Relaxed structures: P63mc CdS(0001)A on C2/c Bi2Se3O10(100)

8 cells of CdS(0001)A on 2 of Bi2Se3O10(100), with [11-20] along [001]; the film is strained by +3.2% and −3.2% in the plane and −0.1% along its normal. The learned potential PET-MAD placed the film on the substrate, for up to three pairs of terminations. DFT then relaxed up to 6 Å on each side of the interface, with the rest of the substrate held and the rest of the film rigid, and the same atoms of each slab alone.

The interface (24 Bi, 56 Cd, 120 O, 56 S and 36 Se atoms), relaxed in r2SCAN+rVV10:
292
Lattice="0 8.0286 0 -14.8337 0 0 0 0 60.48" pbc="T T F"
O -12.103 4.581 7.324
O -4.686 4.581 7.324
O -10.008 6.294 7.847
O -2.591 6.294 7.847
Se -10.785 4.921 8.181
Se -3.368 4.921 8.181
O -9.779 3.587 8.396
O -2.362 3.587 8.396
O -8.781 1.399 9.613
O -1.364 1.399 9.613
Se -14.413 3.93 9.736
Se -6.996 3.93 9.736
Se -8.218 7.856 9.777
Se -0.801 7.856 9.777
O -11.251 4.991 9.861
O -3.834 4.991 9.861
O -14.043 5.569 9.992
O -6.626 5.569 9.992
Bi -10.189 2.897 10.577
Bi -2.772 2.897 10.577
O -13.271 3.025 10.617
O -5.854 3.025 10.617
Bi -12.301 6.809 10.679
Bi -4.884 6.809 10.679
O -9.388 7.113 10.789
O -1.971 7.113 10.789
O -14.353 0.028 10.982
O -6.937 0.028 10.982
O -8.277 3.883 10.951
O -0.86 3.883 10.951
O -11.957 0.779 12.245
O -4.54 0.779 12.245
O -10.316 4.747 12.424
O -2.9 4.747 12.424
O -9.436 1.629 12.493
O -2.019 1.629 12.493
O -12.781 5.735 12.468
O -5.364 5.735 12.468
Bi -13.88 1.98 12.564
Bi -6.463 1.98 12.564
Bi -8.545 6.097 12.63
Bi -1.128 6.097 12.63
O -12.129 3.248 13.245
O -4.712 3.248 13.245
Se -10.63 0.907 13.433
Se -3.213 0.907 13.433
O -10.244 7.267 13.433
O -2.827 7.267 13.433
Se -11.681 4.854 13.482
Se -4.264 4.854 13.482
O -14.746 3.872 13.902
O -7.329 3.872 13.902
O -7.504 7.886 13.902
O -0.087 7.886 13.902
O -13.108 1.313 15.016
O -5.691 1.313 15.016
O -9.143 5.327 15.016
O -1.726 5.327 15.016
Se -8.253 3.958 15.274
Se -0.836 3.958 15.274
Se -13.998 7.972 15.274
Se -6.581 7.972 15.274
O -9.143 2.588 15.533
O -1.726 2.588 15.533
O -13.108 6.603 15.533
O -5.691 6.603 15.533
O -7.504 0.029 16.647
O -0.087 0.029 16.647
O -14.746 4.043 16.647
O -7.329 4.043 16.647
O -10.188 0.603 17.12
O -2.772 0.603 17.12
Se -11.679 2.959 17.063
Se -4.262 2.959 17.063
O -12.062 4.617 17.12
O -4.645 4.617 17.12
Se -10.572 6.973 17.063
Se -3.155 6.973 17.063
Bi -8.496 1.843 17.928
Bi -1.079 1.843 17.928
Bi -13.754 5.857 17.928
Bi -6.337 5.857 17.928
O -12.877 2.198 18.023
O -5.461 2.198 18.023
O -9.373 6.212 18.023
O -1.956 6.212 18.023
O -10.399 3.033 18.277
O -2.982 3.033 18.277
O -11.851 7.047 18.277
O -4.435 7.047 18.277
O -8.143 3.907 19.539
O -0.726 3.907 19.539
O -14.107 7.921 19.539
O -6.691 7.921 19.539
O -9.169 0.728 19.793
O -1.752 0.728 19.793
O -13.082 4.742 19.793
O -5.665 4.742 19.793
Bi -12.205 1.083 19.888
Bi -4.788 1.083 19.888
Bi -10.046 5.097 19.888
Bi -2.629 5.097 19.888
O -13.897 2.323 20.697
O -6.48 2.323 20.697
O -8.354 6.337 20.697
O -0.937 6.337 20.697
Se -14.28 3.981 20.753
Se -6.863 3.981 20.753
Se -7.971 7.996 20.753
Se -0.554 7.996 20.753
O -11.213 2.897 21.169
O -3.796 2.897 21.169
O -11.038 6.911 21.169
O -3.621 6.911 21.169
O -12.851 0.337 22.283
O -5.434 0.337 22.283
O -9.399 4.352 22.283
O -1.982 4.352 22.283
Se -10.289 2.982 22.542
Se -2.872 2.982 22.542
Se -11.961 6.997 22.542
Se -4.545 6.997 22.542
O -9.399 1.613 22.8
O -1.982 1.613 22.8
O -12.851 5.627 22.8
O -5.434 5.627 22.8
O -11.213 3.068 23.914
O -3.796 3.068 23.914
O -11.038 7.082 23.914
O -3.621 7.082 23.914
Se -14.235 2.036 24.311
Se -6.883 2.033 24.33
Se -7.959 6.036 24.34
O -13.904 3.719 24.409
Se -0.541 6.013 24.372
O -8.358 7.679 24.406
O -0.917 7.666 24.422
O -6.484 3.693 24.475
Bi -10.076 0.839 25.231
Bi -2.56 0.875 25.239
O -13.054 1.31 25.227
Bi -12.191 4.873 25.167
Bi -4.749 4.879 25.174
O -5.775 1.231 25.313
O -1.756 5.236 25.292
O -9.17 5.253 25.256
O -8.261 2.196 25.421
O -0.76 2.178 25.473
O -14.119 6.049 25.623
O -6.69 6.078 25.589
O -11.658 6.989 26.72
O -4.333 6.857 26.836
O -10.306 2.941 26.887
O -2.857 2.923 26.913
Bi -8.416 4.075 27.026
O -12.787 3.749 27.069
O -5.337 3.743 27.084
Bi -0.97 4.109 27.099
O -1.88 7.734 27.087
O -9.236 7.765 27.064
Bi -6.334 7.96 27.203
Bi -13.716 7.998 27.293
O -4.605 1.295 27.931
O -12.015 1.356 28.012
O -7.601 1.854 28.009
Se -10.469 7.026 28.005
O -0.248 1.954 28.106
Se -4.206 2.936 28.055
Se -11.635 2.996 28.063
O -9.952 5.416 28.092
O -2.553 5.386 28.139
Se -3.077 6.988 28.051
S -13.712 6.348 29.243
S -6.592 6.227 29.457
Se -7.887 2.057 29.626
O -8.647 3.546 29.612
Se -0.489 2.142 29.735
O -1.199 3.648 29.842
O -8.941 0.926 30.156
O -1.55 0.982 30.204
O -6.415 2.032 30.344
O -13.829 2.043 30.397
Cd -8.427 5.186 31.165
Cd -13.019 6.8 31.588
Cd -5.613 7.013 31.598
Cd -1.845 4.65 31.895
Cd -12.988 2.949 32.305
Cd -5.678 2.857 32.348
Cd -1.827 0.685 32.416
Cd -9.354 1.006 32.402
S -11.546 4.922 32.566
S -4.274 4.922 32.612
S -11.799 0.752 32.749
S -4.301 0.792 32.769
S -0.538 6.638 32.763
S -7.933 7.014 32.829
S -8.108 3.158 32.884
S -0.598 2.786 33.027
Cd -11.779 4.867 35.106
Cd -4.361 4.851 35.209
Cd -11.81 0.794 35.294
Cd -4.385 0.792 35.33
Cd -8.088 6.794 35.321
Cd -0.642 6.806 35.297
Cd -8.088 2.839 35.392
Cd -0.656 2.831 35.51
S -9.387 0.812 36.144
S -1.97 0.812 36.144
S -13.095 2.819 36.144
S -5.679 2.819 36.144
S -9.387 4.826 36.144
S -1.97 4.826 36.144
S -13.095 6.834 36.144
S -5.679 6.834 36.144
Cd -9.346 0.812 38.686
Cd -1.929 0.812 38.686
Cd -13.054 2.819 38.686
Cd -5.637 2.819 38.686
Cd -9.346 4.826 38.686
Cd -1.929 4.826 38.686
Cd -13.054 6.834 38.686
Cd -5.637 6.834 38.686
S -11.753 0.812 39.525
S -4.336 0.812 39.525
S -8.044 2.82 39.525
S -0.627 2.82 39.525
S -11.753 4.827 39.525
S -4.336 4.827 39.525
S -8.044 6.834 39.525
S -0.627 6.834 39.525
Cd -11.793 0.811 42.064
Cd -4.377 0.811 42.064
Cd -8.085 2.818 42.064
Cd -0.668 2.818 42.064
Cd -11.793 4.825 42.064
Cd -4.377 4.825 42.064
Cd -8.085 6.833 42.064
Cd -0.668 6.833 42.064
S -9.387 0.812 42.901
S -1.97 0.812 42.901
S -13.095 2.819 42.901
S -5.679 2.819 42.901
S -9.387 4.826 42.901
S -1.97 4.826 42.901
S -13.095 6.834 42.901
S -5.679 6.834 42.901
Cd -9.346 0.812 45.443
Cd -1.929 0.812 45.443
Cd -13.054 2.819 45.443
Cd -5.637 2.819 45.443
Cd -9.346 4.826 45.443
Cd -1.929 4.826 45.443
Cd -13.054 6.834 45.443
Cd -5.637 6.834 45.443
S -11.753 0.812 46.282
S -4.336 0.812 46.282
S -8.044 2.82 46.282
S -0.627 2.82 46.282
S -11.753 4.827 46.282
S -4.336 4.827 46.282
S -8.044 6.834 46.282
S -0.627 6.834 46.282
Cd -11.804 0.81 48.827
Cd -4.391 0.81 48.821
Cd -8.108 2.805 48.819
Cd -0.69 2.833 48.819
Cd -11.808 4.825 48.821
Cd -4.388 4.825 48.827
Cd -8.106 6.847 48.819
Cd -0.691 6.819 48.819
S -9.412 0.813 49.604
S -5.699 2.811 49.649
S -1.995 4.827 49.604
S -13.116 6.826 49.649
S -1.995 0.814 49.655
S -13.115 2.826 49.652
S -9.412 4.828 49.655
S -5.698 6.841 49.652
Cd -1.413 0.811 52.108
Cd -8.83 4.826 52.108
Cd -9.342 0.809 52.169
Cd -13.265 2.462 52.159
Cd -5.854 3.163 52.159
Cd -1.925 4.823 52.169
Cd -5.848 6.477 52.159
Cd -13.27 7.177 52.159
S -11.713 0.803 53.084
S -8.059 2.752 53.141
S -0.634 2.883 53.138
S -4.297 4.817 53.084
S -0.642 6.766 53.141
S -8.051 6.898 53.138

The strained slab of P63mc CdS(0001)A alone (56 Cd and 56 S atoms), relaxed in r2SCAN+rVV10:
112
Lattice="0 8.0286 0 -14.8337 0 0 0 0 35.84" pbc="T T F"
S -14.161 4.831 6.492
S -6.745 4.831 6.493
Cd -13.06 3.121 8.02
Cd -5.643 3.122 8.019
Cd -13.06 6.54 8.02
Cd -5.644 6.54 8.021
Cd -8.819 4.83 8.078
Cd -1.402 4.83 8.077
S -12 0.816 8.748
S -4.583 0.816 8.748
Cd -9.559 0.816 8.816
Cd -2.142 0.816 8.816
S -11.323 4.83 8.927
S -3.906 4.83 8.927
S -7.986 2.682 9.102
S -0.57 2.682 9.102
S -7.987 6.978 9.103
S -0.57 6.978 9.102
Cd -11.864 0.81 11.402
Cd -4.447 0.81 11.403
Cd -11.779 4.825 11.428
Cd -4.362 4.825 11.428
Cd -8.086 2.833 11.591
Cd -0.669 2.833 11.591
Cd -8.086 6.816 11.591
Cd -0.669 6.816 11.591
S -9.397 0.81 12.342
S -1.98 0.81 12.342
S -13.105 2.817 12.342
S -5.688 2.817 12.342
S -9.397 4.824 12.342
S -1.98 4.824 12.342
S -13.105 6.832 12.342
S -5.688 6.832 12.342
Cd -9.355 0.81 14.884
Cd -1.938 0.81 14.884
Cd -13.064 2.817 14.884
Cd -5.647 2.817 14.884
Cd -9.355 4.825 14.884
Cd -1.938 4.825 14.884
Cd -13.064 6.832 14.884
Cd -5.647 6.832 14.884
S -11.762 0.811 15.722
S -4.345 0.811 15.722
S -8.054 2.818 15.722
S -0.637 2.818 15.722
S -11.762 4.825 15.722
S -4.345 4.825 15.722
S -8.054 6.832 15.722
S -0.637 6.832 15.722
Cd -11.803 0.809 18.262
Cd -4.386 0.809 18.262
Cd -8.095 2.816 18.262
Cd -0.678 2.816 18.262
Cd -11.803 4.824 18.262
Cd -4.386 4.824 18.262
Cd -8.095 6.831 18.262
Cd -0.678 6.831 18.262
S -9.397 0.81 19.099
S -1.98 0.81 19.099
S -13.105 2.817 19.099
S -5.688 2.817 19.099
S -9.397 4.824 19.099
S -1.98 4.824 19.099
S -13.105 6.832 19.099
S -5.688 6.832 19.099
Cd -9.355 0.81 21.641
Cd -1.938 0.81 21.641
Cd -13.064 2.817 21.641
Cd -5.647 2.817 21.641
Cd -9.355 4.825 21.641
Cd -1.938 4.825 21.641
Cd -13.064 6.832 21.641
Cd -5.647 6.832 21.641
S -11.762 0.811 22.479
S -4.345 0.811 22.479
S -8.054 2.818 22.479
S -0.637 2.818 22.479
S -11.762 4.825 22.479
S -4.345 4.825 22.479
S -8.054 6.832 22.479
S -0.637 6.832 22.479
Cd -11.814 0.808 25.025
Cd -4.401 0.809 25.019
Cd -8.117 2.803 25.017
Cd -0.699 2.831 25.017
Cd -11.818 4.823 25.019
Cd -4.397 4.823 25.025
Cd -8.116 6.845 25.017
Cd -0.701 6.817 25.017
S -9.422 0.811 25.802
S -13.124 2.824 25.85
S -5.709 2.809 25.847
S -2.005 4.825 25.802
S -13.126 6.824 25.847
S -5.707 6.839 25.85
S -2.005 0.812 25.853
S -9.421 4.826 25.853
Cd -1.422 0.809 28.306
Cd -8.839 4.824 28.306
Cd -9.351 0.807 28.367
Cd -13.274 2.461 28.357
Cd -5.863 3.161 28.357
Cd -1.934 4.821 28.367
Cd -5.857 6.475 28.357
Cd -13.28 7.175 28.357
S -11.723 0.801 29.281
S -8.068 2.75 29.339
S -0.643 2.881 29.336
S -4.306 4.815 29.281
S -0.651 6.764 29.339
S -8.06 6.896 29.336

The interface (24 Bi, 56 Cd, 120 O, 56 S and 36 Se atoms), relaxed in r2SCAN+rVV10:
292
Lattice="0 8.0286 0 -14.8337 0 0 0 0 60.48" pbc="T T F"
O -12.103 4.581 6.807
O -4.686 4.581 6.807
O -10.008 6.294 7.33
O -2.591 6.294 7.33
Se -10.785 4.921 7.664
Se -3.368 4.921 7.664
O -9.779 3.587 7.878
O -2.362 3.587 7.878
O -8.781 1.399 9.095
O -1.364 1.399 9.095
Se -14.413 3.93 9.219
Se -6.996 3.93 9.219
O -11.251 4.991 9.343
O -3.834 4.991 9.343
Se -8.218 7.856 9.26
Se -0.801 7.856 9.26
O -14.043 5.569 9.474
O -6.626 5.569 9.474
Bi -10.189 2.897 10.059
Bi -2.772 2.897 10.059
O -13.271 3.025 10.1
O -5.854 3.025 10.1
Bi -12.301 6.809 10.162
Bi -4.884 6.809 10.162
O -9.388 7.113 10.271
O -1.971 7.113 10.271
O -8.277 3.883 10.434
O -0.86 3.883 10.434
O -14.353 0.028 10.465
O -6.937 0.028 10.465
O -11.957 0.779 11.728
O -4.54 0.779 11.728
O -10.316 4.747 11.907
O -2.9 4.747 11.907
O -9.436 1.629 11.976
O -2.019 1.629 11.976
Bi -13.88 1.98 12.047
Bi -6.463 1.98 12.047
O -12.781 5.735 11.951
O -5.364 5.735 11.951
Bi -8.545 6.097 12.112
Bi -1.128 6.097 12.112
O -12.129 3.248 12.727
O -4.712 3.248 12.727
Se -10.63 0.907 12.916
Se -3.213 0.907 12.916
O -10.244 7.267 12.916
O -2.827 7.267 12.916
Se -11.681 4.854 12.965
Se -4.264 4.854 12.965
O -14.746 3.872 13.385
O -7.329 3.872 13.385
O -7.504 7.886 13.385
O -0.087 7.886 13.385
O -13.108 1.313 14.498
O -5.691 1.313 14.498
O -9.143 5.327 14.498
O -1.726 5.327 14.498
Se -8.253 3.958 14.757
Se -0.836 3.958 14.757
Se -13.998 7.972 14.757
Se -6.581 7.972 14.757
O -9.143 2.588 15.016
O -1.726 2.588 15.016
O -13.108 6.603 15.016
O -5.691 6.603 15.016
O -7.504 0.029 16.13
O -0.087 0.029 16.13
O -14.746 4.043 16.13
O -7.329 4.043 16.13
Se -11.679 2.959 16.546
Se -4.262 2.959 16.546
Se -10.572 6.973 16.546
Se -3.155 6.973 16.546
O -10.188 0.603 16.602
O -2.772 0.603 16.602
O -12.062 4.617 16.602
O -4.645 4.617 16.602
Bi -8.496 1.843 17.411
Bi -1.079 1.843 17.411
Bi -13.754 5.857 17.411
Bi -6.337 5.857 17.411
O -12.877 2.198 17.506
O -5.461 2.198 17.506
O -9.373 6.212 17.506
O -1.956 6.212 17.506
O -10.399 3.033 17.76
O -2.982 3.033 17.76
O -11.851 7.047 17.76
O -4.435 7.047 17.76
O -8.143 3.907 19.021
O -0.726 3.907 19.021
O -14.107 7.921 19.021
O -6.691 7.921 19.021
O -9.169 0.728 19.275
O -1.752 0.728 19.275
O -13.082 4.742 19.275
O -5.665 4.742 19.275
Bi -12.205 1.083 19.371
Bi -4.788 1.083 19.371
Bi -10.046 5.097 19.371
Bi -2.629 5.097 19.371
O -13.897 2.323 20.179
O -6.48 2.323 20.179
Se -14.28 3.981 20.235
Se -6.863 3.981 20.235
O -8.354 6.337 20.179
O -0.937 6.337 20.179
Se -7.971 7.996 20.235
Se -0.554 7.996 20.235
O -11.213 2.897 20.652
O -3.796 2.897 20.652
O -11.038 6.911 20.652
O -3.621 6.911 20.652
O -12.851 0.337 21.765
O -5.434 0.337 21.765
O -9.399 4.352 21.765
O -1.982 4.352 21.765
Se -10.289 2.982 22.024
Se -2.872 2.982 22.024
Se -11.961 6.997 22.024
Se -4.545 6.997 22.024
O -9.399 1.613 22.283
O -1.982 1.613 22.283
O -12.851 5.627 22.283
O -5.434 5.627 22.283
O -11.213 3.068 23.397
O -3.796 3.068 23.397
O -11.038 7.082 23.397
O -3.621 7.082 23.397
Se -14.279 2.124 23.791
Se -6.864 2.127 23.775
Se -7.889 6.062 23.846
Se -0.47 6.071 23.847
O -8.293 7.719 23.837
O -0.876 7.724 23.84
O -13.821 3.716 24.126
O -6.404 3.715 24.128
Bi -9.982 0.845 24.686
Bi -2.575 0.858 24.682
Bi -12.049 4.961 24.743
O -13.21 1.176 24.774
O -5.802 1.166 24.752
O -8.256 2.24 24.784
O -0.838 2.244 24.798
Bi -4.638 4.965 24.756
O -9.1 5.343 24.774
O -1.68 5.351 24.783
O -13.989 6.188 25.06
O -6.577 6.183 25.064
O -11.584 6.882 26.333
O -4.166 6.877 26.333
O -10.181 3.067 26.368
O -2.786 3.104 26.357
O -9.141 7.817 26.513
O -1.729 7.838 26.511
Bi -13.593 0.134 26.594
Bi -6.194 0.155 26.587
Bi -8.284 4.109 26.643
Bi -0.896 4.131 26.641
O -12.595 3.932 26.731
O -5.2 3.94 26.748
O -4.402 1.37 27.126
O -11.829 1.366 27.187
O -7.387 1.964 27.238
O -14.771 1.968 27.252
Se -10.304 7.084 27.543
Se -2.892 7.104 27.538
Se -11.467 2.991 27.58
Se -4.07 2.985 27.586
O -9.731 5.517 27.69
O -2.301 5.543 27.706
Se -7.469 2.114 28.97
Se -0.127 2.088 28.958
O -8.346 3.542 28.962
O -1.028 3.491 28.958
O -8.331 0.821 29.437
O -0.939 0.761 29.407
O -5.924 2.229 29.413
O -13.437 2.259 29.496
Cd -8.845 4.455 31.834
Cd -8.771 0.23 31.852
Cd -1.377 0.403 31.904
Cd -12.798 2.279 31.931
Cd -1.408 4.178 31.876
S -10.351 6.376 31.912
S -2.956 2.289 32
S -6.432 4.098 32.041
S -13.831 4.523 32.05
S -2.805 6.308 32.018
S -13.799 0.038 32.141
S -6.35 0.501 32.147
S -10.235 2.33 32.057
Cd -5.356 6.301 32.058
Cd -2.82 2.304 34.524
Cd -10.239 6.339 34.459
Cd -13.875 0.243 34.639
Cd -10.202 2.321 34.64
Cd -6.496 4.225 34.575
Cd -13.882 4.377 34.566
Cd -2.761 6.311 34.628
Cd -6.474 0.327 34.655
S -8.907 0.283 35.428
S -1.479 0.312 35.434
S -12.617 2.32 35.437
S -1.464 4.288 35.427
S -8.902 4.356 35.419
S -5.187 6.279 35.422
S -5.156 2.303 35.495
S -12.548 6.306 35.492
Cd -8.956 0.296 37.977
Cd -1.539 0.296 37.977
Cd -12.664 2.303 37.977
Cd -5.247 2.303 37.977
Cd -8.956 4.31 37.977
Cd -1.539 4.31 37.977
Cd -12.664 6.317 37.977
Cd -5.247 6.317 37.977
S -13.965 0.296 38.816
S -6.549 0.296 38.816
S -10.257 2.303 38.816
S -2.84 2.303 38.816
S -13.965 4.31 38.816
S -6.549 4.31 38.816
S -10.257 6.317 38.816
S -2.84 6.317 38.816
Cd -13.925 0.295 41.356
Cd -6.508 0.295 41.356
Cd -10.216 2.302 41.356
Cd -2.799 2.302 41.356
Cd -13.925 4.309 41.356
Cd -6.508 4.309 41.356
Cd -10.216 6.316 41.356
Cd -2.799 6.316 41.356
S -8.914 0.296 42.193
S -1.497 0.296 42.193
S -12.623 2.303 42.193
S -5.206 2.303 42.193
S -8.914 4.31 42.193
S -1.497 4.31 42.193
S -12.623 6.317 42.193
S -5.206 6.317 42.193
Cd -8.956 0.296 44.734
Cd -1.539 0.296 44.734
Cd -12.664 2.303 44.734
Cd -5.247 2.303 44.734
Cd -8.956 4.31 44.734
Cd -1.539 4.31 44.734
Cd -12.664 6.317 44.734
Cd -5.247 6.317 44.734
S -13.965 0.296 45.573
S -6.549 0.296 45.573
S -10.257 2.303 45.573
S -2.84 2.303 45.573
S -13.965 4.31 45.573
S -6.549 4.31 45.573
S -10.257 6.317 45.573
S -2.84 6.317 45.573
Cd -13.925 0.295 48.113
Cd -6.508 0.295 48.113
Cd -10.216 2.302 48.113
Cd -2.799 2.302 48.113
Cd -13.925 4.309 48.113
Cd -6.508 4.309 48.113
Cd -10.216 6.316 48.113
Cd -2.799 6.316 48.113
S -12.61 2.303 48.538
S -5.193 6.317 48.538
S -8.907 0.299 49.033
S -1.49 0.293 49.034
S -5.204 2.303 49.032
S -8.907 4.307 49.034
S -1.49 4.313 49.033
S -12.621 6.317 49.032
Cd -12.805 2.285 50.904
Cd -5.388 6.3 50.904
Cd -9.063 0.203 51.636
Cd -1.647 0.38 51.639
Cd -5.129 2.299 51.647
Cd -1.646 4.217 51.636
Cd -9.064 4.395 51.639
Cd -12.546 6.313 51.647
S -6.503 0.189 52.331
S -13.919 0.392 52.343
S -10.499 2.298 52.278
S -13.919 4.204 52.331
S -6.502 4.406 52.343
S -3.082 6.312 52.278
S -2.849 2.3 52.643
S -10.266 6.314 52.643
Cd -12.709 2.307 53.606
Cd -5.292 6.321 53.606

The strained slab of P63mc CdS(0001)A alone (56 Cd and 56 S atoms), relaxed in r2SCAN+rVV10:
112
Lattice="0 8.0286 0 -14.8337 0 0 0 0 35.84" pbc="T T F"
Cd -8.829 0.151 7.121
Cd -1.419 0.434 7.116
Cd -12.771 2.302 7.11
Cd -1.414 4.167 7.121
Cd -8.832 4.447 7.113
Cd -5.354 6.317 7.106
S -13.835 0.088 7.156
S -6.413 0.501 7.167
S -10.219 2.298 7.22
S -2.988 2.302 7.17
S -6.418 4.104 7.156
S -13.835 4.513 7.169
S -10.405 6.314 7.168
S -2.805 6.313 7.221
Cd -13.864 0.224 9.675
Cd -6.448 0.343 9.688
Cd -2.816 2.292 9.691
Cd -6.446 4.238 9.675
Cd -13.866 4.357 9.689
Cd -10.234 6.306 9.69
Cd -10.195 2.296 9.8
Cd -2.777 6.31 9.8
S -8.869 0.272 10.559
S -1.448 0.304 10.559
S -12.617 2.291 10.556
S -5.159 2.294 10.621
S -8.865 4.318 10.559
S -1.453 4.286 10.559
S -12.577 6.308 10.62
S -5.2 6.306 10.555
Cd -8.953 0.283 13.105
Cd -1.536 0.283 13.105
Cd -12.661 2.29 13.105
Cd -5.244 2.29 13.105
Cd -8.953 4.298 13.105
Cd -1.536 4.298 13.105
Cd -12.661 6.305 13.105
Cd -5.244 6.305 13.105
S -13.963 0.284 13.944
S -6.546 0.284 13.944
S -10.254 2.291 13.944
S -2.837 2.291 13.944
S -13.963 4.298 13.944
S -6.546 4.298 13.944
S -10.254 6.305 13.944
S -2.837 6.305 13.944
Cd -13.922 0.282 16.483
Cd -6.505 0.282 16.483
Cd -10.213 2.289 16.483
Cd -2.796 2.289 16.483
Cd -13.922 4.296 16.483
Cd -6.505 4.296 16.483
Cd -10.213 6.304 16.483
Cd -2.796 6.304 16.483
S -8.911 0.283 17.32
S -1.494 0.283 17.32
S -12.62 2.29 17.32
S -5.203 2.29 17.32
S -8.911 4.298 17.32
S -1.494 4.298 17.32
S -12.62 6.305 17.32
S -5.203 6.305 17.32
Cd -8.953 0.283 19.862
Cd -1.536 0.283 19.862
Cd -12.661 2.29 19.862
Cd -5.244 2.29 19.862
Cd -8.953 4.298 19.862
Cd -1.536 4.298 19.862
Cd -12.661 6.305 19.862
Cd -5.244 6.305 19.862
S -13.963 0.284 20.701
S -6.546 0.284 20.701
S -10.254 2.291 20.701
S -2.837 2.291 20.701
S -13.963 4.298 20.701
S -6.546 4.298 20.701
S -10.254 6.305 20.701
S -2.837 6.305 20.701
Cd -13.922 0.282 23.24
Cd -6.505 0.282 23.24
Cd -10.213 2.289 23.24
Cd -2.796 2.289 23.24
Cd -13.922 4.296 23.24
Cd -6.505 4.296 23.24
Cd -10.213 6.304 23.24
Cd -2.796 6.304 23.24
S -12.607 2.291 23.666
S -5.19 6.305 23.666
S -8.904 0.286 24.161
S -1.487 0.28 24.162
S -5.201 2.291 24.16
S -8.904 4.295 24.162
S -1.487 4.3 24.161
S -12.618 6.305 24.16
Cd -12.802 2.273 26.032
Cd -5.385 6.287 26.032
Cd -9.06 0.191 26.764
Cd -1.644 0.368 26.767
Cd -5.126 2.287 26.775
Cd -1.643 4.205 26.764
Cd -9.061 4.382 26.767
Cd -12.543 6.301 26.775
S -10.496 2.286 27.405
S -3.079 6.3 27.405
S -6.5 0.177 27.459
S -13.916 0.379 27.47
S -13.916 4.191 27.459
S -6.499 4.394 27.47
S -2.846 2.287 27.771
S -10.263 6.302 27.771
Cd -12.706 2.295 28.734
Cd -5.289 6.309 28.734
